Relaxed structures from a DFT study of the etch step *GaF2 + HCl(g) → *GaF2-Cl + H (on 1 F) (HCl splitting its H-Cl bond) on fluorinated β-Ga2O3(010), with 2.9 terminal F and 8.7 bridging F per nm²

They can include metastable forms, forms that only their symmetry keeps from distorting, and reference structures, such as a clean host or a free molecule. Many lattices were held, and may come from another functional. Learned potentials proposed many of the starting structures, and made any amorphous part.

A slab (1 Cl, 32 F, 48 Ga, 1 H and 56 O atoms), relaxed in r2SCAN+rVV10 with the first 48 atoms held:
138
Lattice="11.595 0 0 -2.9132 11.8541 0 0 0 25" pbc="T T F"
F 0.421 1.846 6.002
F 6.207 1.847 6.006
F 2.45 10.017 6.001
F 8.243 10.016 6
F 1.438 5.93 6.186
F 7.235 5.929 6.186
F 4.337 5.929 6.371
F 10.134 5.93 6.371
Ga 0.072 5.023 7.224
Ga 5.868 5.022 7.224
Ga 2.802 6.839 7.224
Ga 8.6 6.838 7.224
F 1.545 0.019 7.572
F 7.342 0.02 7.572
Ga 1.18 1.976 7.566
Ga 6.975 1.976 7.567
O 1.456 3.825 7.609
F 4.438 3.794 7.647
O 7.253 3.825 7.608
F 10.237 3.793 7.646
O 1.418 8.035 7.608
O 7.216 8.034 7.609
F -1.565 8.067 7.646
F 4.232 8.066 7.645
Ga 1.692 9.885 7.566
Ga 7.489 9.884 7.566
F 1.327 11.842 7.574
F 7.126 11.844 7.573
O 0.003 5.939 8.832
O 2.871 5.923 8.832
O 5.801 5.938 8.832
O 8.669 5.922 8.832
O 2.711 2.022 8.922
O 8.508 2.022 8.923
Ga 2.882 4.02 8.894
Ga 8.68 4.019 8.893
Ga -0.009 7.841 8.893
Ga 5.79 7.84 8.894
O 0.161 9.838 8.921
O 5.959 9.839 8.92
Ga 4.268 1.071 9.055
Ga 10.066 1.071 9.054
O 0.104 1.823 9.086
O 5.9 1.823 9.087
O 2.77 10.037 9.085
O 8.567 10.038 9.085
Ga -1.396 10.79 9.053
Ga 4.402 10.79 9.053
Ga -0.038 4.849 10.329
Ga 5.761 4.848 10.327
Ga 2.912 7.008 10.338
Ga 8.704 7.014 10.327
O 4.154 3.966 10.382
O 9.958 3.955 10.378
O -1.283 7.898 10.384
O 4.516 7.896 10.399
O 7.339 3.849 10.473
O 1.54 3.852 10.477
O 1.334 8.01 10.474
O 7.127 8.009 10.478
O 4.268 0.06 10.597
O 10.058 0.056 10.594
Ga 1.339 1.856 10.57
Ga 7.137 1.859 10.567
Ga 1.535 10 10.568
Ga 7.329 9.994 10.568
O -1.389 11.796 10.596
O 4.404 11.798 10.595
Ga 2.973 4.082 11.903
Ga 8.785 4.069 11.902
O 0.075 5.87 11.876
O 5.865 5.866 11.876
O 2.829 6.007 11.901
O 8.619 5.983 11.87
Ga -0.1 7.781 11.903
Ga 5.679 7.779 11.94
O 2.777 2.081 11.994
O 8.581 2.081 11.995
O 0.09 9.773 11.997
O 5.882 9.771 12.001
Ga 4.358 1.092 12.14
Ga 10.155 1.077 12.141
O 0.162 1.968 12.089
O 5.961 1.983 12.086
O 2.71 9.872 12.093
O 8.5 9.891 12.093
Ga -1.49 10.774 12.144
Ga 4.308 10.773 12.139
O 4.214 4.073 13.372
O 10.023 4.105 13.385
Ga 5.843 4.837 13.398
Ga 0.06 4.867 13.42
Ga 8.641 6.985 13.412
O -1.326 7.743 13.396
O 1.614 3.904 13.544
O 7.418 3.911 13.541
Ga 2.865 7.016 13.451
O 4.524 7.711 13.5
O 7.086 7.941 13.526
O 1.451 0.011 13.64
O 4.323 -0.001 13.634
O 7.241 0.023 13.625
Ga 1.437 1.915 13.575
Ga 7.237 1.924 13.572
O 1.279 7.945 13.565
Ga 1.42 9.947 13.571
Ga 7.214 9.945 13.576
O 7.199 11.847 13.642
F -0.118 2.14 14.831
F 5.678 2.147 14.83
F 2.952 9.739 14.831
O 5.751 9.744 14.848
F 8.769 9.717 14.829
O 2.854 2.102 14.886
O 8.654 2.105 14.879
Ga 3.149 3.949 14.907
Ga 8.95 3.954 14.913
F 5.774 5.849 14.925
F 0.081 5.932 14.921
F 2.746 5.886 14.91
F 8.57 5.899 14.901
Ga -0.244 7.9 14.92
O -0.003 9.758 14.864
Ga 5.729 7.863 15.005
Ga 4.395 10.961 15.232
Ga 4.247 0.905 15.252
Ga 10.046 0.907 15.258
Ga -1.396 10.947 15.253
F 5.785 0.013 16.118
F 11.579 0.002 16.117
F 5.763 11.847 16.299
F -0.028 11.85 16.307
F 4.006 7.798 16.422
F 3.9 4.109 16.489
F 9.73 4.078 16.48
F -0.945 7.771 16.521
Cl 6.736 7.664 16.96
H 4.657 7.597 17.098

A slab (1 Cl, 32 F, 48 Ga, 1 H and 56 O atoms), relaxed in r2SCAN+rVV10 with the first 48 atoms held:
138
Lattice="11.595 0 0 -2.9132 11.8541 0 0 0 25" pbc="T T F"
F 0.421 1.846 6.002
F 6.207 1.847 6.006
F 2.45 10.017 6.001
F 8.243 10.016 6
F 1.438 5.93 6.186
F 7.235 5.929 6.186
F 4.337 5.929 6.371
F 10.134 5.93 6.371
Ga 0.072 5.023 7.224
Ga 5.868 5.022 7.224
Ga 2.802 6.839 7.224
Ga 8.6 6.838 7.224
F 1.545 0.019 7.572
F 7.342 0.02 7.572
Ga 1.18 1.976 7.566
Ga 6.975 1.976 7.567
O 1.456 3.825 7.609
F 4.438 3.794 7.647
O 7.253 3.825 7.608
F 10.237 3.793 7.646
O 1.418 8.035 7.608
O 7.216 8.034 7.609
F -1.565 8.067 7.646
F 4.232 8.066 7.645
Ga 1.692 9.885 7.566
Ga 7.489 9.884 7.566
F 1.327 11.842 7.574
F 7.126 11.844 7.573
O 0.003 5.939 8.832
O 2.871 5.923 8.832
O 5.801 5.938 8.832
O 8.669 5.922 8.832
O 2.711 2.022 8.922
O 8.508 2.022 8.923
Ga 2.882 4.02 8.894
Ga 8.68 4.019 8.893
Ga -0.009 7.841 8.893
Ga 5.79 7.84 8.894
O 0.161 9.838 8.921
O 5.959 9.839 8.92
Ga 4.268 1.071 9.055
Ga 10.066 1.071 9.054
O 0.104 1.823 9.086
O 5.9 1.823 9.087
O 2.77 10.037 9.085
O 8.567 10.038 9.085
Ga -1.396 10.79 9.053
Ga 4.402 10.79 9.053
Ga -0.035 4.849 10.329
Ga 5.764 4.848 10.33
Ga 2.909 7.007 10.337
Ga 8.705 7.013 10.326
O 4.157 3.965 10.383
O 9.959 3.956 10.378
O -1.285 7.901 10.379
O 4.513 7.896 10.384
O 7.341 3.847 10.476
O 1.542 3.85 10.478
O 1.332 8.012 10.475
O 7.128 8.012 10.476
O 4.265 0.062 10.598
O 10.061 0.06 10.596
Ga 1.341 1.859 10.57
Ga 7.138 1.858 10.57
Ga 1.534 10.003 10.569
Ga 7.329 9.999 10.569
O -1.39 11.799 10.596
O 4.404 11.798 10.596
Ga 2.985 4.082 11.908
Ga 8.789 4.07 11.902
O 0.066 5.874 11.875
O 5.87 5.869 11.877
O 2.812 5.998 11.893
O 8.615 5.983 11.869
Ga -0.107 7.787 11.9
Ga 5.679 7.784 11.917
O 2.785 2.087 12.001
O 8.584 2.082 12
O 0.088 9.778 12.001
O 5.883 9.776 11.999
Ga 4.361 1.086 12.145
Ga 10.159 1.079 12.146
O 0.169 1.968 12.095
O 5.966 1.974 12.094
O 2.704 9.883 12.093
O 8.501 9.888 12.092
Ga -1.492 10.778 12.145
Ga 4.306 10.775 12.144
O 4.229 4.104 13.386
O 10.034 4.097 13.381
Ga 0.065 4.872 13.419
Ga 5.859 4.867 13.42
Ga 2.835 7.009 13.443
Ga 8.618 6.999 13.403
O 4.476 7.738 13.416
O -1.346 7.757 13.378
O 7.056 7.942 13.54
O 1.458 0.012 13.644
O 7.252 0.013 13.639
Ga 1.443 1.919 13.581
Ga 7.242 1.918 13.579
O 1.619 3.912 13.553
O 7.421 3.914 13.555
O 1.257 7.943 13.559
Ga 1.422 9.943 13.578
Ga 7.218 9.935 13.577
O 1.41 11.85 13.641
O 7.21 11.842 13.642
F -0.112 2.135 14.841
F 5.687 2.143 14.837
F 2.963 9.728 14.824
F 8.78 9.713 14.827
O 2.863 2.109 14.885
O 8.664 2.102 14.879
Ga 3.158 3.958 14.914
Ga 8.959 3.951 14.907
F 0.073 5.946 14.922
F 2.757 5.896 14.917
F 5.863 5.923 14.934
F 8.602 5.905 14.888
Ga -0.282 7.902 14.91
O 0.006 9.75 14.886
O 5.794 9.75 14.878
Ga 5.569 7.891 14.967
Ga 4.402 10.943 15.248
Ga 4.255 0.908 15.256
Ga 10.05 0.898 15.258
Ga -1.388 10.948 15.256
F 5.787 0.003 16.121
F 8.669 11.845 16.123
F 2.888 0.003 16.309
F 5.768 11.85 16.309
F 4.438 7.793 16.356
F 3.947 4.091 16.479
F 9.713 4.091 16.486
F -1.12 7.779 16.454
Cl 7.279 7.735 17.017
H 6.082 7.645 17.508

A slab (1 Cl, 32 F, 48 Ga, 1 H and 56 O atoms), relaxed in r2SCAN+rVV10 with the first 48 atoms held:
138
Lattice="11.595 0 0 -2.9132 11.8541 0 0 0 25" pbc="T T F"
F 0.421 1.846 6.002
F 6.207 1.847 6.006
F 2.45 10.017 6.001
F 8.243 10.016 6
F 1.438 5.93 6.186
F 7.235 5.929 6.186
F 4.337 5.929 6.371
F 10.134 5.93 6.371
Ga 0.072 5.023 7.224
Ga 5.868 5.022 7.224
Ga 2.802 6.839 7.224
Ga 8.6 6.838 7.224
F 1.545 0.019 7.572
F 7.342 0.02 7.572
Ga 1.18 1.976 7.566
Ga 6.975 1.976 7.567
O 1.456 3.825 7.609
F 4.438 3.794 7.647
O 7.253 3.825 7.608
F 10.237 3.793 7.646
O 1.418 8.035 7.608
O 7.216 8.034 7.609
F -1.565 8.067 7.646
F 4.232 8.066 7.645
Ga 1.692 9.885 7.566
Ga 7.489 9.884 7.566
F 1.327 11.842 7.574
F 7.126 11.844 7.573
O 0.003 5.939 8.832
O 2.871 5.923 8.832
O 5.801 5.938 8.832
O 8.669 5.922 8.832
O 2.711 2.022 8.922
O 8.508 2.022 8.923
Ga 2.882 4.02 8.894
Ga 8.68 4.019 8.893
Ga -0.009 7.841 8.893
Ga 5.79 7.84 8.894
O 0.161 9.838 8.921
O 5.959 9.839 8.92
Ga 4.268 1.071 9.055
Ga 10.066 1.071 9.054
O 0.104 1.823 9.086
O 5.9 1.823 9.087
O 2.77 10.037 9.085
O 8.567 10.038 9.085
Ga -1.396 10.79 9.053
Ga 4.402 10.79 9.053
Ga 5.76 4.846 10.325
Ga -0.041 4.852 10.326
Ga 8.706 7.01 10.334
O 4.147 3.974 10.386
O 9.957 3.954 10.375
Ga 2.922 7 10.36
O -1.282 7.899 10.382
O 4.529 7.893 10.41
O 7.341 3.845 10.473
O 1.537 3.857 10.476
O 1.337 8.007 10.478
O 7.129 8.013 10.477
O 10.051 0.044 10.586
O 4.27 0.058 10.596
Ga 1.34 1.863 10.565
Ga 7.142 1.857 10.562
Ga 1.536 9.994 10.564
Ga 7.328 9.987 10.553
O -1.381 11.805 10.586
O 4.405 11.794 10.596
Ga 2.963 4.099 11.911
Ga 8.791 4.07 11.901
O 0.071 5.875 11.871
O 5.873 5.852 11.879
O 2.835 6.025 11.94
O 8.625 5.984 11.879
Ga -0.105 7.781 11.906
O 2.771 2.08 11.985
O 8.584 2.066 11.993
Ga 5.703 7.766 11.962
O 0.092 9.775 11.995
O 5.884 9.785 12.041
Ga 10.148 1.048 12.143
Ga 4.353 1.097 12.135
O 0.149 1.944 12.078
O 5.965 1.97 12.08
O 2.702 9.883 12.095
O 8.528 9.892 12.052
Ga -1.474 10.793 12.132
Ga 4.298 10.774 12.139
O 4.219 4.045 13.365
O 10.036 4.079 13.373
Ga 5.847 4.811 13.389
Ga 0.061 4.872 13.413
Ga 8.626 7 13.425
O -1.327 7.746 13.4
O 1.604 3.895 13.514
O 7.429 3.896 13.53
Ga 2.884 7.045 13.514
O 4.548 7.736 13.49
O 7.077 7.961 13.504
Ga 7.27 9.897 13.513
O 1.433 0.015 13.637
O 4.311 0.017 13.639
O 7.253 0.013 13.639
Ga 1.425 1.922 13.555
Ga 7.24 1.923 13.556
O 1.284 7.958 13.587
Ga 1.398 9.962 13.564
O 7.181 11.802 13.648
F -0.123 2.129 14.821
F 5.679 2.128 14.813
F 8.757 9.732 14.814
F 2.939 9.817 14.811
O 2.815 2.108 14.883
O 8.65 2.092 14.874
Ga 3.157 3.943 14.905
Ga 8.966 3.946 14.904
F 2.703 5.822 14.895
F 5.795 5.775 14.948
F 0.061 5.928 14.916
F 8.588 5.872 14.885
Ga -0.237 7.902 14.924
O -0.017 9.77 14.858
O 5.763 9.778 15.016
Ga 10.043 0.915 15.241
Ga 5.517 7.707 15.183
Ga 4.206 0.935 15.252
Ga -1.403 10.954 15.25
Ga 4.282 11.051 15.284
H 6.294 9.785 15.847
F 3.965 7.787 16.075
F 8.607 11.84 16.12
F 5.713 0.057 16.177
F 2.843 0.011 16.31
F 8.615 0.004 16.321
F 3.977 4.009 16.458
F 9.757 4.032 16.467
F -0.942 7.788 16.522
Cl 7.047 7.865 16.75

A slab (1 Cl, 32 F, 48 Ga, 1 H and 56 O atoms), relaxed in r2SCAN+rVV10 with the first 48 atoms held:
138
Lattice="11.595 0 0 -2.9132 11.8541 0 0 0 25" pbc="T T F"
F 0.421 1.846 6.002
F 6.207 1.847 6.006
F 2.45 10.017 6.001
F 8.243 10.016 6
F 1.438 5.93 6.186
F 7.235 5.929 6.186
F 4.337 5.929 6.371
F 10.134 5.93 6.371
Ga 0.072 5.023 7.224
Ga 5.868 5.022 7.224
Ga 2.802 6.839 7.224
Ga 8.6 6.838 7.224
F 1.545 0.019 7.572
F 7.342 0.02 7.572
Ga 1.18 1.976 7.566
Ga 6.975 1.976 7.567
O 1.456 3.825 7.609
F 4.438 3.794 7.647
O 7.253 3.825 7.608
F 10.237 3.793 7.646
O 1.418 8.035 7.608
O 7.216 8.034 7.609
F -1.565 8.067 7.646
F 4.232 8.066 7.645
Ga 1.692 9.885 7.566
Ga 7.489 9.884 7.566
F 1.327 11.842 7.574
F 7.126 11.844 7.573
O 0.003 5.939 8.832
O 2.871 5.923 8.832
O 5.801 5.938 8.832
O 8.669 5.922 8.832
O 2.711 2.022 8.922
O 8.508 2.022 8.923
Ga 2.882 4.02 8.894
Ga 8.68 4.019 8.893
Ga -0.009 7.841 8.893
Ga 5.79 7.84 8.894
O 0.161 9.838 8.921
O 5.959 9.839 8.92
Ga 4.268 1.071 9.055
Ga 10.066 1.071 9.054
O 0.104 1.823 9.086
O 5.9 1.823 9.087
O 2.77 10.037 9.085
O 8.567 10.038 9.085
Ga -1.396 10.79 9.053
Ga 4.402 10.79 9.053
Ga -0.037 4.846 10.326
Ga 5.758 4.865 10.345
Ga 2.92 7.014 10.337
Ga 8.71 6.999 10.337
O 4.159 3.966 10.386
O 9.954 3.954 10.378
O -1.284 7.892 10.384
O 4.535 7.881 10.394
O 1.542 3.849 10.479
O 7.331 3.851 10.485
O 1.334 8.006 10.482
O 7.14 8.009 10.464
O 4.259 0.058 10.593
O 10.055 0.062 10.594
Ga 1.336 1.861 10.569
Ga 7.13 1.866 10.572
Ga 1.524 9.995 10.562
Ga 7.325 10.005 10.557
O -1.389 11.803 10.592
O 4.402 11.809 10.586
Ga 2.995 4.07 11.913
Ga 8.779 4.06 11.904
O 0.064 5.864 11.878
O 5.841 5.872 11.91
O 2.827 5.987 11.891
O 8.613 5.973 11.883
Ga -0.131 7.778 11.916
Ga 5.751 7.78 11.917
O 2.784 2.087 12.001
O 8.57 2.07 12.009
O 0.068 9.774 11.99
O 5.864 9.783 11.981
Ga 4.353 1.077 12.142
O 0.16 1.961 12.091
O 5.963 1.951 12.102
O 2.687 9.906 12.087
O 8.494 9.894 12.07
Ga -1.507 10.787 12.141
Ga 4.29 10.801 12.13
Ga 10.151 1.069 12.152
O 4.369 7.812 13.331
O 10.025 4.044 13.37
O 4.235 4.115 13.404
Ga 0.044 4.839 13.408
Ga 2.755 6.966 13.437
Ga 8.604 6.989 13.433
O -1.355 7.737 13.413
O 1.622 3.91 13.547
Ga 5.864 4.891 13.473
O 7.05 7.934 13.477
Ga 7.199 9.902 13.546
O 1.45 0.021 13.636
O 4.309 -0.001 13.642
Ga 1.437 1.92 13.578
Ga 7.226 1.894 13.594
O 7.4 3.893 13.579
O 1.224 7.945 13.551
Ga 1.378 9.954 13.555
O 7.181 11.814 13.64
O 4.33 11.837 13.663
H 4.489 8.616 13.881
F -0.123 2.121 14.822
O 5.679 9.617 14.786
F 2.929 9.697 14.78
F 8.756 9.752 14.781
O 2.852 2.103 14.889
F 5.676 2.115 14.86
O 8.644 2.067 14.903
Ga 3.154 3.945 14.92
Ga 8.966 3.914 14.913
F 8.611 5.839 14.877
F 0.075 5.916 14.894
F 2.767 5.901 14.924
F 5.833 6.02 14.943
Ga -0.276 7.894 14.939
O -0.033 9.756 14.856
Ga 4.238 0.895 15.265
Ga 10.047 0.88 15.254
Ga 4.372 10.901 15.276
Ga -1.409 10.955 15.25
Ga 6.022 7.91 15.582
F 2.86 11.809 16.126
F 8.661 11.851 16.127
F 7.63 7.84 16.263
F 5.79 11.745 16.28
F -0.034 11.848 16.31
F 9.787 4.02 16.461
F 3.962 4.096 16.471
F -0.781 7.741 16.601
Cl 4.341 7.913 16.924
